Relaxed point defects in KTl3In4Te8 (P422)

Each is one defect in a periodic cell, named by the atoms that it adds and removes. Nearby atoms may have rearranged, and its site needn't be the most stable one. Unless it was free, the lattice is the bulk crystal's, which may come from another functional.

Te in place of one K atom (In12K2Te25Tl9, charge +1), relaxed in r2SCAN+rVV10:
48
Lattice="0 8.535 7.2471 8.535 0 7.2471 8.535 8.535 -7.2471" pbc="T T T"
Tl 8.573 8.541 -3.96
Te 6.965 5.804 -1.784
Te 11.323 6.996 -1.801
Te 10.05 11.258 -1.81
K 8.523 8.513 -0.122
Tl 4.367 4.232 0.046
In 8.534 4.283 0.001
In 4.262 8.544 0.02
Tl 12.853 12.748 0.038
In 12.789 8.459 0.089
In 8.637 12.751 0.108
Te 6.931 2.758 1.782
Te 11.29 10.078 1.842
Te 10.036 5.763 1.886
Te 5.743 6.992 1.874
Te 14.355 6.966 1.861
Te 7.029 11.238 1.865
Te 15.504 11.298 1.933
Te 10.089 14.356 1.887
Te 2.806 1.616 1.954
Tl 8.626 8.478 3.49
In 8.444 4.217 3.644
Tl 12.827 4.365 3.642
In 4.213 8.578 3.637
Tl 4.174 4.321 3.702
In 12.842 8.537 3.656
In 8.519 12.821 3.662
Tl 12.66 12.833 3.655
In 17.055 12.867 3.688
Te 11.312 6.965 5.445
Te 5.728 10.104 5.438
Te 10.078 11.291 5.443
Te 10.003 2.664 5.518
Te 6.972 5.761 5.489
Te 14.309 10.113 5.466
Te 5.876 1.526 5.575
Te 2.682 7.031 5.559
Te 15.587 14.4 5.626
K 8.534 8.547 6.938
In 8.478 4.244 7.338
In 4.259 8.631 7.335
Tl 12.858 12.736 7.291
Te 5.744 6.918 9.026
Te 10.119 5.745 9.076
Te 11.316 10.168 9.054
Tl 8.544 8.527 10.14
In 4.352 8.509 10.907
Te 8.523 8.543 13.241

Te in place of one K atom (In12K2Te25Tl9, charge +3), relaxed in r2SCAN+rVV10:
48
Lattice="0 8.535 7.2471 8.535 0 7.2471 8.535 8.535 -7.2471" pbc="T T T"
Tl 8.582 8.494 -3.885
In 12.809 8.592 -3.548
Te 11.358 6.973 -1.793
Te 10.062 11.265 -1.785
Te 6.987 5.739 -1.733
K 8.506 8.511 -0.179
Tl 4.39 4.285 0.039
In 12.831 8.447 0.093
Tl 12.827 12.675 0.109
In 8.645 12.786 0.114
Te 11.304 10.069 1.824
Te 7.024 11.248 1.842
Te 7.08 2.659 1.873
Te 10.067 5.791 1.859
Te 5.755 6.952 1.875
Te 14.406 6.982 1.875
Te 15.499 11.205 1.931
Te 10.104 14.373 1.905
Te 2.759 1.676 1.968
Tl 8.65 8.536 3.376
Tl 12.88 4.4 3.577
Tl 4.143 4.341 3.727
In 8.509 4.307 3.669
In 4.277 8.499 3.691
In 12.844 8.525 3.659
In 8.533 12.799 3.664
Tl 12.698 12.808 3.65
In 16.996 12.767 3.714
Te 11.303 6.885 5.417
Te 5.719 10.179 5.397
Te 10.136 11.267 5.414
Te 5.877 1.559 5.544
Te 10.015 2.721 5.535
Te 6.915 5.757 5.475
Te 14.209 10.103 5.547
Te 2.728 7.036 5.638
Te 15.571 14.406 5.587
K 8.51 8.541 6.741
In 8.37 4.243 7.344
In 12.728 8.435 7.284
In 8.621 12.762 7.251
Tl 12.785 12.775 7.327
In 4.284 8.785 7.354
Te 5.884 7.115 9.116
Te 9.961 5.842 9.157
Te 11.147 9.987 9.171
Tl 8.535 8.521 10.007
Te 8.544 8.543 12.969

Te in place of one K atom (In12K2Te25Tl9, charge -1, atomic moments summing to 1.2 μB), relaxed in r2SCAN+rVV10:
48
Lattice="0 8.535 7.2471 8.535 0 7.2471 8.535 8.535 -7.2471" pbc="T T T"
Tl 8.583 8.537 -4.141
Te 11.324 6.997 -1.871
Te 10.045 11.27 -1.868
Te 6.976 5.768 -1.841
K 8.533 8.528 -0.212
Tl 4.369 4.219 -0.011
In 8.513 4.265 -0.012
In 12.816 8.52 -0.021
In 8.543 12.78 -0.013
Tl 12.823 12.773 0.004
Te 2.822 1.678 1.819
Te 7.005 2.755 1.837
Te 10.044 5.838 1.779
Te 14.279 6.94 1.797
Te 5.811 6.997 1.752
Te 11.272 10.075 1.782
Te 7.018 11.225 1.8
Te 15.465 11.301 1.793
Te 10.087 14.269 1.828
In 4.292 0.067 3.606
Tl 4.217 4.312 3.647
In 8.528 4.314 3.62
Tl 12.728 4.32 3.594
In 4.314 8.515 3.602
Tl 8.6 8.485 3.605
In 12.79 8.517 3.596
In 8.528 12.754 3.624
In 16.976 12.793 3.627
Tl 12.757 12.858 3.582
Te 5.745 1.625 5.434
Te 10.106 2.788 5.399
Te 2.808 6.969 5.435
Te 11.271 6.993 5.436
Te 5.792 10.083 5.423
Te 14.278 10.092 5.39
Te 7.019 5.823 5.475
Te 10.051 11.234 5.451
Te 15.442 14.275 5.468
In 12.785 8.57 7.237
Tl 12.841 12.724 7.241
In 8.564 4.252 7.262
In 4.257 8.572 7.26
K 8.547 8.536 7.377
Te 10.049 5.774 9.109
Te 5.772 7.003 9.054
Te 11.297 10.1 9.091
Tl 8.542 8.489 11.182
Te 8.609 8.531 14.363

Te in place of one K atom (In12K2Te25Tl9, charge -3), relaxed in r2SCAN+rVV10:
48
Lattice="0 8.535 7.2471 8.535 0 7.2471 8.535 8.535 -7.2471" pbc="T T T"
Tl 8.528 8.558 -4.143
Te 7.008 5.707 -1.901
Te 10.036 11.337 -1.851
Te 11.334 7.031 -1.837
K 8.54 8.541 -0.268
Tl 4.333 4.168 -0.036
In 8.492 4.256 -0.012
In 12.894 8.521 -0.01
In 4.294 8.568 -0.009
In 8.504 12.875 0.01
Te 10.061 5.87 1.711
Te 5.903 6.989 1.691
Te 2.758 1.692 1.809
Te 14.284 6.921 1.842
Te 11.292 10.076 1.777
Te 7.029 11.204 1.802
Te 15.46 11.288 1.829
Te 6.999 2.785 1.861
Te 10.033 14.332 1.878
In 4.261 0.168 3.632
Tl 4.202 4.294 3.613
In 8.606 4.344 3.616
Tl 12.751 4.282 3.585
In 4.389 8.467 3.583
Tl 8.574 8.456 3.622
In 12.762 8.497 3.603
In 8.647 12.646 3.629
In 16.928 12.827 3.634
Tl 12.791 12.902 3.572
Te 2.786 6.979 5.338
Te 10.082 2.724 5.372
Te 14.282 10.092 5.368
Te 5.784 1.647 5.459
Te 7.024 5.825 5.465
Te 11.279 6.976 5.473
Te 5.8 10.053 5.458
Te 15.392 14.321 5.457
Te 10.074 11.153 5.561
In 8.541 4.181 7.243
Tl 4.255 4.267 7.232
Te 0.244 8.492 7.248
In 4.156 8.531 7.25
Tl 12.82 12.724 7.207
K 8.503 8.514 7.48
Te 10.026 5.753 9.079
Te 5.704 7.013 9.102
Te 11.332 10.075 9.093
Tl 8.502 8.49 11.379

Te in place of one K atom (In12K2Te25Tl9, charge +2, atomic moments summing to 0.6 μB), relaxed in r2SCAN+rVV10:
48
Lattice="0 8.535 7.2471 8.535 0 7.2471 8.535 8.535 -7.2471" pbc="T T T"
Tl 8.574 8.515 -3.905
In 12.84 8.538 -3.572
In 8.501 12.809 -3.553
Te 6.976 5.781 -1.757
Te 11.335 6.979 -1.793
Te 10.064 11.262 -1.795
K 8.515 8.519 -0.143
Tl 4.389 4.254 0.055
In 12.804 8.457 0.089
Tl 12.854 12.716 0.084
In 8.642 12.767 0.11
Te 6.992 2.717 1.827
Te 11.294 10.077 1.833
Te 10.05 5.776 1.877
Te 5.756 6.98 1.869
Te 14.381 6.979 1.861
Te 7.023 11.248 1.853
Te 15.507 11.248 1.925
Te 10.093 14.368 1.893
Te 2.776 1.634 1.958
Tl 8.634 8.499 3.447
Tl 12.851 4.387 3.621
Tl 4.166 4.327 3.714
In 8.468 4.262 3.656
In 4.252 8.546 3.658
In 12.845 8.535 3.654
In 8.521 12.816 3.662
Tl 12.671 12.813 3.655
Te 11.313 6.933 5.434
Te 5.725 10.139 5.427
Te 10.096 11.278 5.428
Te 5.873 1.539 5.549
Te 10.008 2.689 5.517
Te 6.943 5.762 5.487
Te 14.264 10.119 5.501
Te 2.706 7.03 5.582
Te 15.578 14.397 5.595
K 8.527 8.543 6.85
In 8.434 4.245 7.338
In 12.767 8.503 7.275
In 4.266 8.695 7.343
Tl 12.814 12.747 7.318
In 8.571 12.793 7.252
Te 10.05 5.784 9.111
Te 5.801 7.007 9.062
Te 11.245 10.099 9.11
Tl 8.549 8.526 10.074
Te 8.529 8.534 13.107

Te in place of one K atom (In12K2Te25Tl9, charge -2, atomic moments summing to 0.6 μB), relaxed in r2SCAN+rVV10:
48
Lattice="0 8.535 7.2471 8.535 0 7.2471 8.535 8.535 -7.2471" pbc="T T T"
Tl 8.479 8.562 -4.094
Te 6.993 5.714 -1.863
Te 10.031 11.334 -1.853
Te 11.307 7.016 -1.844
K 8.54 8.535 -0.23
Tl 4.364 4.173 -0.04
In 12.854 8.53 -0.029
Tl 12.782 12.781 -0.02
In 8.548 12.851 0.029
Te 2.739 1.651 1.729
Te 5.885 6.984 1.694
Te 10.051 5.831 1.763
Te 14.255 6.925 1.817
Te 11.288 10.075 1.782
Te 7.042 11.217 1.799
Te 7.007 2.744 1.854
Te 15.447 11.342 1.861
Te 10.051 14.313 1.914
In 4.215 0.119 3.59
Tl 4.219 4.31 3.586
In 8.548 4.321 3.62
Tl 12.77 4.295 3.57
In 4.393 8.48 3.573
Tl 8.611 8.455 3.626
In 12.779 8.512 3.606
Tl 12.763 12.898 3.599
In 8.611 12.668 3.656
In 16.951 12.876 3.653
Te 2.824 6.953 5.324
Te 5.742 1.617 5.396
Te 10.123 2.806 5.38
Te 5.813 10.055 5.442
Te 14.289 10.092 5.384
Te 7.015 5.815 5.472
Te 11.286 6.976 5.451
Te 10.081 11.163 5.54
Te 15.428 14.339 5.523
In 4.205 8.514 7.215
In 12.814 8.564 7.234
Tl 12.833 12.712 7.21
In 8.504 12.778 7.245
In 8.538 4.202 7.261
Te 0.147 8.474 7.263
K 8.524 8.512 7.449
Te 10.041 5.768 9.078
Te 5.721 7.018 9.076
Te 11.334 10.082 9.097
Tl 8.57 8.53 11.353

Te in place of one Tl atom (In12K3Te25Tl8, charge +3), relaxed in r2SCAN+rVV10:
48
Lattice="0 8.535 7.2471 8.535 0 7.2471 8.535 8.535 -7.2471" pbc="T T T"
Tl 8.507 8.54 -3.585
Te 6.931 5.9 -1.867
Te 10.084 11.338 -1.866
Te 11.213 6.985 -1.836
Tl 4.219 4.32 -0.276
In 8.523 4.507 -0.055
K 8.475 8.616 -0.005
In 12.56 8.573 0.038
In 8.567 12.844 -0.009
K 8.572 17.059 0.036
Tl 12.73 12.783 0.167
Te 14.291 7.077 1.7
Te 10.087 5.909 1.802
Te 6.993 11.296 1.797
Te 7.067 2.783 1.935
Te 5.657 6.882 1.859
Te 11.205 10.172 1.887
Te 15.467 11.18 1.873
Te 10.058 14.382 1.852
Te 2.995 1.804 2.004
Te 4.922 3.839 3.539
Tl 8.553 8.623 3.6
In 12.807 8.553 3.601
In 8.487 12.829 3.622
In 16.991 12.806 3.606
In 12.826 16.884 3.6
In 8.818 4.31 3.671
In 4.263 8.574 3.656
Tl 12.719 12.798 3.708
Te 6.849 5.592 5.295
Te 11.206 6.985 5.349
Te 5.714 1.591 5.359
Te 5.828 10.16 5.384
Te 15.494 14.358 5.448
Te 10.088 2.638 5.465
Te 2.831 7.028 5.519
Te 14.253 10.05 5.486
Te 9.966 11.301 5.5
K 8.524 8.48 7.21
Tl 12.873 12.742 7.214
In 8.443 4.104 7.266
In 12.672 8.474 7.255
In 4.364 8.67 7.27
Te 10.014 5.717 8.99
Te 5.836 6.967 9.001
Te 11.251 10.108 9.086
Tl 12.842 12.862 10.711
Tl 8.762 8.281 10.88

Te in place of one Tl atom (In12K3Te25Tl8, charge +1), relaxed in r2SCAN+rVV10:
48
Lattice="0 8.535 7.2471 8.535 0 7.2471 8.535 8.535 -7.2471" pbc="T T T"
K 8.536 8.519 -6.799
Te 8.522 8.499 -2.448
Te 7.067 5.852 -1.952
Te 11.193 7.027 -2.016
Te 9.994 11.178 -2.046
Tl 4.296 4.19 -0.095
In 12.721 8.58 -0.085
In 8.54 12.7 -0.077
In 4.334 8.548 -0.049
K 8.577 8.549 0.711
Te 14.193 6.882 1.628
Te 2.807 1.652 1.736
Te 6.975 2.803 1.731
Te 15.455 11.353 1.725
Te 10.144 14.192 1.698
Te 10.13 5.739 1.849
Te 5.758 6.932 1.759
Te 11.349 10.179 1.797
Te 6.906 11.313 1.761
In 12.787 8.444 3.481
In 8.57 12.751 3.509
In 8.489 4.243 3.603
Tl 4.224 4.332 3.578
Tl 12.682 4.256 3.616
In 4.296 8.548 3.556
Tl 12.759 12.858 3.608
Tl 8.56 8.395 3.94
Te 14.39 10.044 5.229
Te 5.802 1.514 5.377
Te 10.022 2.683 5.389
Te 6.997 5.825 5.421
Te 2.757 7.022 5.371
Te 11.315 7.01 5.411
Te 5.82 10.099 5.359
Te 10.03 11.237 5.383
Te 15.578 14.383 5.442
Tl 4.38 4.22 7.137
Tl 12.9 12.758 7.106
In 8.562 4.281 7.203
In 4.269 8.577 7.184
In 8.601 12.844 7.219
K 8.544 8.572 7.421
Te 10.095 5.807 9.019
Te 5.765 6.977 8.975
Te 11.361 10.144 8.982
In 4.318 8.609 10.734
In 8.43 4.343 10.757
Tl 8.61 8.473 11.002

Te in place of one Tl atom (In12K3Te25Tl8, charge +2, atomic moments summing to 0.6 μB), loosely relaxed in r2SCAN+rVV10:
48
Lattice="0 8.535 7.2471 8.535 0 7.2471 8.535 8.535 -7.2471" pbc="T T T"
Tl 8.516 8.503 -3.58
Te 6.936 5.903 -1.84
Te 11.236 6.953 -1.818
Te 10.083 11.309 -1.849
Tl 4.166 4.426 -0.187
In 8.505 4.477 -0.032
K 8.493 8.636 -0.038
Tl 12.748 12.683 -0.01
In 8.552 12.823 -0.011
K 8.543 17.021 0.027
In 12.676 8.486 0.061
Te 10.069 5.894 1.819
Te 14.297 6.983 1.817
Te 5.754 7.096 1.761
Te 6.992 11.298 1.817
Te 10.06 14.365 1.839
Te 11.216 10.113 1.852
Te 15.484 11.182 1.864
Te 3.011 1.772 2.041
Te 7.09 2.737 1.965
Te 4.873 3.851 3.299
In 4.274 8.598 3.639
Tl 8.543 8.607 3.582
In 12.793 8.557 3.612
In 8.49 12.841 3.632
Tl 12.704 12.818 3.617
In 17.016 12.78 3.614
In 8.803 4.31 3.705
In 12.905 16.916 3.696
Te 6.818 5.625 5.245
Te 11.206 7.032 5.398
Te 14.26 10.123 5.424
Te 5.805 10.184 5.41
Te 15.502 14.34 5.438
Te 5.781 1.454 5.533
Te 10.08 2.649 5.504
Te 2.844 7.034 5.497
Te 9.962 11.309 5.502
In 8.385 4.153 7.233
K 8.49 8.464 7.181
In 12.689 8.608 7.231
Tl 12.856 12.755 7.206
In 4.36 8.657 7.275
Te 9.979 5.736 8.986
Te 5.813 6.964 9.014
Te 11.211 10.14 9.098
Tl 12.812 12.844 10.767
Tl 8.715 8.267 10.904

Te in place of one In atom (In11K3Te25Tl9, charge +1), relaxed in r2SCAN+rVV10:
48
Lattice="0 8.535 7.2471 8.535 0 7.2471 8.535 8.535 -7.2471" pbc="T T T"
Tl 8.549 8.383 -3.63
In 8.542 12.751 -3.578
In 12.81 8.506 -3.547
Te 6.991 5.835 -1.804
Te 11.243 6.999 -1.785
Te 10.117 11.288 -1.778
Tl 4.342 4.299 -0.071
In 8.525 4.279 0.008
K 8.507 8.602 0.022
In 12.762 8.551 0.026
In 8.465 12.811 0.009
Tl 12.836 12.632 0.107
Te 2.939 1.385 1.609
Te 6.976 2.739 1.826
Te 10.004 5.832 1.841
Te 5.764 6.992 1.755
Te 14.319 6.991 1.786
Te 10.072 14.328 1.815
Te 11.253 10.101 1.857
Te 15.591 11.196 1.858
Te 6.914 11.288 1.895
Tl 12.688 4.385 3.546
In 4.27 8.618 3.488
In 8.48 4.297 3.649
Tl 4.266 4.355 3.641
Tl 8.555 8.462 3.628
In 12.82 8.537 3.611
In 8.506 12.831 3.621
Tl 12.643 12.767 3.678
Te 5.836 10.27 5.118
Te 10.035 2.747 5.42
Te 11.271 6.995 5.405
Te 2.768 7.08 5.361
Te 14.321 10.102 5.406
Te 10.006 11.26 5.42
Te 15.479 14.346 5.369
Te 5.742 1.588 5.456
Te 6.952 5.806 5.548
Te 4.635 8.367 7.187
In 12.775 8.568 7.205
Tl 12.874 12.752 7.213
K 17.043 17.031 7.225
In 8.547 4.243 7.307
K 8.549 8.535 7.261
Te 11.238 10.153 8.995
Te 10.096 5.78 9.132
Te 5.916 6.802 9.451
Tl 8.576 8.635 10.855

K in place of one Te atom (In12K4Te23Tl9, charge +1), relaxed in r2SCAN+rVV10:
48
Lattice="0 8.535 7.2471 8.535 0 7.2471 8.535 8.535 -7.2471" pbc="T T T"
Tl 8.559 8.471 -3.674
Te 10.034 11.306 -2.039
Te 11.241 6.935 -1.877
Te 6.986 5.785 -1.779
In 8.536 12.807 -0.159
Tl 4.519 4.083 -0.074
K 8.537 8.553 -0.063
In 8.591 4.307 0.033
In 12.701 8.45 0.005
In 4.372 8.647 -0.011
K 8.519 16.984 0.01
Tl 12.813 12.713 0.091
Te 7.002 11.289 1.715
Te 2.757 1.567 1.805
Te 14.255 6.918 1.804
Te 5.812 7.018 1.828
Te 11.189 10.047 1.802
Te 15.248 10.96 1.819
Te 10.02 14.302 1.753
Te 7.068 2.8 1.921
Te 10.068 5.827 1.895
K 2.372 6.316 1.89
Tl 12.709 4.364 3.599
Tl 8.664 8.493 3.62
In 12.795 8.55 3.601
In 8.475 12.796 3.584
Tl 12.699 12.813 3.593
In 12.776 17.032 3.594
In 4.379 8.646 3.654
Tl 4.497 4.12 3.816
In 8.575 4.348 3.79
Te 15.529 14.302 5.229
Te 5.731 1.477 5.444
Te 2.787 7.017 5.358
Te 14.33 10.12 5.358
Te 10.033 11.288 5.411
Te 11.29 7.031 5.515
Te 5.839 10.155 5.472
Te 10.027 2.766 5.609
Te 7.023 5.79 5.645
In 4.259 8.553 7.221
K 8.457 8.663 7.218
Tl 12.906 12.763 7.175
In 8.471 4.208 7.601
Te 5.775 6.99 9.016
Te 11.271 10.065 9.082
In 8.402 4.176 10.545
Tl 8.432 8.757 11

K in place of one Te atom (In12K4Te23Tl9, charge +3), relaxed in r2SCAN+rVV10:
48
Lattice="0 8.535 7.2471 8.535 0 7.2471 8.535 8.535 -7.2471" pbc="T T T"
Tl 8.657 8.352 -3.615
Te 11.357 7.05 -1.854
Te 7.009 5.86 -1.795
Te 10.087 11.292 -1.826
Tl 4.587 4.157 -0.118
In 8.644 4.38 -0.015
K 8.507 8.595 -0.022
In 8.599 12.879 0.045
In 12.778 8.547 0.052
Tl 12.669 12.954 0.087
Te 2.79 1.648 1.8
Te 7.105 2.863 1.849
Te 10.174 5.965 1.754
Te 5.716 6.953 1.799
Te 14.346 7.014 1.821
Te 11.271 10.145 1.817
Te 15.382 11.062 1.794
Te 7.02 11.302 1.8
Te 10.094 14.381 1.884
K 1.655 5.302 2.165
Tl 12.848 4.419 3.541
In 8.678 4.491 3.562
In 4.32 8.606 3.606
In 12.79 8.556 3.589
Tl 8.718 8.662 3.562
Tl 12.626 12.887 3.65
In 8.498 12.803 3.65
Tl 4.627 4.267 3.776
In 16.215 11.972 4.245
Te 5.803 1.52 5.441
Te 10.085 2.775 5.369
Te 7.035 5.919 5.42
Te 2.773 7.043 5.378
Te 11.253 7.002 5.411
Te 14.248 10.089 5.447
Te 5.828 10.161 5.375
Te 10.111 11.328 5.419
Te 15.514 14.361 5.443
In 7.736 3.54 6.645
In 4.293 8.63 7.188
K 8.501 8.718 7.175
Tl 12.943 12.808 7.248
K 0.105 8.447 7.261
In 12.696 8.484 7.297
Te 5.847 7.033 8.959
Te 11.27 10.126 9.068
In 4.282 8.516 10.75
Tl 8.608 8.817 10.901

K in place of one Te atom (In12K4Te23Tl9, charge -1), relaxed in r2SCAN+rVV10:
48
Lattice="0 8.535 7.2471 8.535 0 7.2471 8.535 8.535 -7.2471" pbc="T T T"
Tl 8.562 8.711 -3.626
Te 10.034 11.287 -1.876
Te 6.939 5.761 -1.762
Te 11.239 6.962 -1.839
Tl 4.378 3.983 -0.101
In 4.418 8.673 -0.074
In 8.541 12.786 -0.051
In 12.724 8.498 0.012
K 8.56 8.556 -0.04
K 16.997 8.55 0.099
Tl 12.966 12.578 0.094
K 2.481 6.416 1.726
Te 2.731 1.54 1.799
Te 6.972 2.704 1.828
Te 5.826 7.037 1.778
Te 14.274 6.971 1.819
Te 11.232 10.076 1.838
Te 6.992 11.251 1.81
Te 10.031 14.312 1.829
Te 10.007 5.77 1.865
Te 15.552 11.305 1.913
Tl 12.598 4.285 3.577
Tl 8.581 8.384 3.625
In 4.333 8.604 3.632
In 12.814 8.552 3.614
In 8.479 12.804 3.625
Tl 12.868 12.838 3.604
In 12.778 17.028 3.596
In 8.472 4.219 3.718
Tl 4.348 4.163 3.796
Te 9.997 2.544 5.327
Te 2.716 6.941 5.317
Te 14.381 10.168 5.33
Te 5.747 1.49 5.422
Te 6.863 5.78 5.374
Te 10.015 11.242 5.422
Te 11.293 7.022 5.485
Te 5.783 10.077 5.477
Te 15.397 14.38 5.61
In 4.18 8.451 7.222
K 8.4 8.524 7.206
Tl 12.903 12.805 7.233
In 8.526 12.772 7.264
In 8.796 4.472 7.41
Te 5.756 6.938 9.023
Te 11.251 10.006 9.012
In 8.663 4.745 10.714
Tl 8.465 8.405 11.014

K in place of one Te atom (In12K4Te23Tl9, charge +2, atomic moments summing to 0.5 μB), relaxed in r2SCAN+rVV10:
48
Lattice="0 8.535 7.2471 8.535 0 7.2471 8.535 8.535 -7.2471" pbc="T T T"
Tl 8.595 8.312 -3.64
Te 11.291 6.987 -1.858
Te 10.069 11.288 -1.862
Te 6.975 5.827 -1.789
Tl 4.446 4.134 -0.132
In 8.623 4.348 -0.02
In 12.761 8.526 -0.011
K 8.515 8.565 -0.03
In 8.593 12.853 0.011
Te 15.483 11.189 1.589
Te 2.773 1.632 1.827
Te 7.063 2.813 1.815
Te 10.119 5.893 1.794
Te 5.7 6.941 1.808
Te 14.339 7.002 1.764
Te 11.278 10.128 1.783
Te 7.007 11.281 1.77
Te 10.068 14.349 1.87
K 1.969 5.946 2.422
Tl 12.762 4.358 3.536
In 12.792 8.535 3.546
In 8.598 4.385 3.618
Tl 8.66 8.544 3.572
In 8.466 12.78 3.637
Tl 12.596 12.851 3.604
In 4.341 8.61 3.652
Tl 4.587 4.091 3.769
In 16.252 11.98 4.085
Te 10.089 2.708 5.32
Te 5.799 1.507 5.407
Te 6.999 5.867 5.4
Te 11.276 7.003 5.412
Te 14.267 10.077 5.388
Te 5.85 10.175 5.4
Te 10.077 11.286 5.408
Te 15.516 14.315 5.402
Te 2.838 7.065 5.493
In 8.626 4.319 7.189
K 0.098 8.502 7.236
K 8.491 8.63 7.17
Tl 12.918 12.785 7.215
Tl 4.348 4.358 7.287
In 12.762 8.512 7.263
In 4.346 8.662 7.261
Te 5.83 7.004 9.012
Te 11.253 10.048 9.062
In 4.27 8.516 10.82
Tl 8.415 8.809 10.913

K in place of one In atom (In11K4Te24Tl9, charge -2), relaxed in r2SCAN+rVV10:
48
Lattice="0 8.535 7.2471 8.535 0 7.2471 8.535 8.535 -7.2471" pbc="T T T"
Tl 8.696 8.557 -3.588
Te 6.972 5.81 -1.777
Te 11.3 7.013 -1.787
Te 10.067 11.308 -1.76
Tl 4.325 4.009 -0.03
K 8.538 8.557 0.004
In 12.807 8.59 -0.009
In 8.595 12.846 0.05
Te 6.977 2.684 1.8
Te 10.021 5.778 1.814
Te 5.775 6.984 1.778
Te 14.339 7.026 1.783
Te 11.299 10.13 1.827
Te 7.036 11.307 1.786
Te 15.551 11.267 1.848
Te 10.094 14.376 1.909
Te 2.558 1.695 2.099
Tl 4.156 4.313 3.573
In 8.47 4.252 3.611
Tl 8.497 8.549 3.629
In 12.824 8.556 3.611
Tl 12.818 12.915 3.638
In 0.004 4.296 3.653
In 4.259 8.514 3.666
In 8.501 12.814 3.651
Te 2.596 6.826 5.14
Te 5.932 10.221 5.116
Te 5.777 1.577 5.423
Te 10.046 2.711 5.371
Te 6.972 5.807 5.435
Te 11.301 6.986 5.406
Te 10.051 11.252 5.427
Te 14.307 10.095 5.452
Te 15.563 14.344 5.52
In 8.532 4.238 7.221
Tl 4.358 4.324 7.229
K 0.076 8.55 7.248
K 4.263 8.53 7.242
In 8.507 12.769 7.241
Tl 12.839 12.751 7.231
K 8.479 8.507 7.258
In 12.781 8.535 7.255
Te 10.035 5.777 9.001
Te 11.279 10.094 9.054
Te 5.917 6.811 9.341
In 4.279 8.553 10.793
Tl 12.809 12.787 10.844
Tl 8.553 8.375 10.872

K in place of one In atom (In11K4Te24Tl9, charge -1, atomic moments summing to 0.6 μB), relaxed in r2SCAN+rVV10:
48
Lattice="0 8.535 7.2471 8.535 0 7.2471 8.535 8.535 -7.2471" pbc="T T T"
Tl 8.653 8.533 -3.579
In 8.53 12.815 -3.603
Te 6.967 5.8 -1.773
Te 11.284 7.001 -1.77
Te 10.076 11.301 -1.788
Tl 4.347 4.061 -0.049
K 8.53 8.559 0.014
In 12.802 8.575 0.007
In 8.615 12.858 0.044
Te 6.97 2.677 1.793
Te 10.019 5.778 1.82
Te 5.774 6.978 1.759
Te 14.334 7.01 1.79
Te 11.3 10.134 1.832
Te 7.036 11.324 1.823
Te 15.536 11.259 1.846
Te 10.111 14.397 1.895
Te 2.548 1.691 2.128
In 4.242 0.031 3.601
In 8.465 4.249 3.61
Tl 4.181 4.339 3.569
Tl 12.764 4.293 3.581
In 4.249 8.509 3.62
Tl 8.551 8.509 3.617
In 12.833 8.557 3.614
In 8.526 12.841 3.655
Tl 12.78 12.88 3.673
Te 5.946 10.219 5.043
Te 2.578 6.858 5.135
Te 5.78 1.574 5.442
Te 10.045 2.709 5.372
Te 6.958 5.802 5.439
Te 11.295 6.98 5.394
Te 14.311 10.101 5.449
Te 10.048 11.25 5.424
Te 15.519 14.319 5.489
In 8.52 4.227 7.217
K 8.492 8.503 7.237
In 12.778 8.53 7.233
K 0.059 8.558 7.249
Tl 12.832 12.742 7.241
In 8.511 12.767 7.246
Tl 4.396 4.214 7.254
K 4.31 8.539 7.251
Te 10.023 5.763 8.997
Te 11.272 10.096 9.032
Te 5.95 6.837 9.438
Tl 8.623 8.483 10.846

Tl in place of one Te atom (In12K3Te23Tl10, charge +1), loosely relaxed in r2SCAN+rVV10:
48
Lattice="0 8.535 7.2471 8.535 0 7.2471 8.535 8.535 -7.2471" pbc="T T T"
K 8.553 8.623 -7.146
Tl 8.619 8.486 -3.554
In 8.64 12.823 -3.375
Te 6.911 5.79 -1.806
Te 11.292 7.006 -1.834
Te 10.064 11.166 -1.641
Tl 4.368 3.993 -0.313
In 12.768 8.542 0.012
K 8.414 8.478 0.065
In 8.532 12.778 0.106
Te 5.328 6.747 1.726
Te 15.872 11.621 1.741
Te 2.736 1.632 1.849
Te 6.911 2.751 1.771
Te 10.023 5.821 1.751
Te 14.355 7.006 1.764
Te 11.344 10.158 1.835
Te 6.944 11.228 1.856
Te 10.051 14.326 1.901
Tl 2.168 5.466 1.968
In 8.465 4.295 3.544
In 4.293 0.04 3.617
In 4.13 8.497 3.601
Tl 8.697 8.519 3.612
In 12.861 8.542 3.579
Tl 12.802 12.881 3.642
In 8.462 12.783 3.651
Tl 4.401 4.147 3.96
Te 10.026 2.654 5.218
Te 6.976 5.865 5.349
Te 11.231 6.972 5.285
Te 5.746 9.99 5.334
Te 10.032 11.246 5.417
Te 5.831 1.524 5.464
Te 2.658 6.979 5.469
Te 14.31 10.063 5.452
Te 15.547 14.363 5.556
In 8.911 4.574 7.031
In 12.647 8.552 7.146
K 8.447 8.553 7.222
Tl 12.895 12.734 7.189
In 8.499 12.794 7.214
In 4.207 8.551 7.253
Tl 4.476 4.262 7.353
Te 5.772 7.009 9.041
Te 11.154 10.03 9.014
Tl 12.704 12.835 10.704
Tl 8.491 8.593 10.956
